Relaxed surfaces of TiNb2O7 (P1)

Miller indices refer to the conventional cell with roughly a = 7.7 Å, b = 10.6 Å, c = 11.5 Å, alpha = 66.9°, beta = 80.4°, gamma = 79.5°. A slab's termination, or an adsorbate's site, needn't be the most stable one. Unless it was free, the lattice is the bulk crystal's, which may come from another functional.

A (001) slab (12 Nb, 42 O and 6 Ti atoms), relaxed in r2SCAN with the first 16 atoms held:
60
Lattice="7.5958 0 0 1.8951 10.2206 0 0 0 23.4922" pbc="T T F"
Nb 1.939 0.482 11.582
O 1.987 2.318 11.587
O 5.669 2.351 11.604
Nb 1.797 4.26 11.579
O 0.022 0.03 11.717
Nb 5.712 0.557 11.75
Nb 5.598 4.391 11.737
O 5.719 10.211 11.716
O 7.584 4.196 11.807
O 3.779 4.318 11.803
Ti 5.741 8.063 11.767
O 3.818 8.53 11.773
O 7.614 8.526 11.788
O 1.884 6.209 11.913
O 5.766 6.267 11.905
Nb 1.914 8.025 11.903
O 3.863 4.315 7.48
O 7.651 4.307 7.464
O 1.938 6.313 7.527
O 5.77 6.331 7.503
O 0.059 0.001 7.611
O 1.949 2.306 7.621
O 3.845 8.528 7.593
O 7.644 8.566 7.634
O 5.736 10.215 7.61
O 5.757 2.296 7.674
Ti 1.942 0.572 7.914
Nb 5.644 4.243 7.936
Ti 1.804 4.267 7.889
Ti 5.755 0.511 8.023
Nb 1.953 8.056 8.039
Nb 5.737 8.084 8.032
O 1.931 0.385 9.71
O 1.84 4.392 9.691
O 5.672 4.414 9.749
O 5.735 0.373 9.766
O 1.944 8.014 9.836
O 5.714 8.022 9.829
O 5.727 0.516 13.731
O 1.913 0.558 13.691
O 5.698 8.15 13.745
O 1.896 4.243 13.793
O 5.689 4.176 13.796
O 1.937 8.191 13.818
Nb 1.908 0.548 15.476
Ti 5.731 0.5 15.486
Nb 1.899 4.366 15.547
Nb 5.723 8.065 15.518
Nb 5.697 4.178 15.577
Ti 1.908 8.104 15.575
O 0.024 0.03 15.886
O 3.815 0.033 15.869
O 1.913 6.337 15.92
O 5.717 6.278 15.938
O 3.821 8.595 15.947
O 7.61 8.598 15.923
O 1.916 2.309 15.986
O 5.717 2.253 15.971
O 3.815 4.299 16.047
O 7.603 4.299 16.043
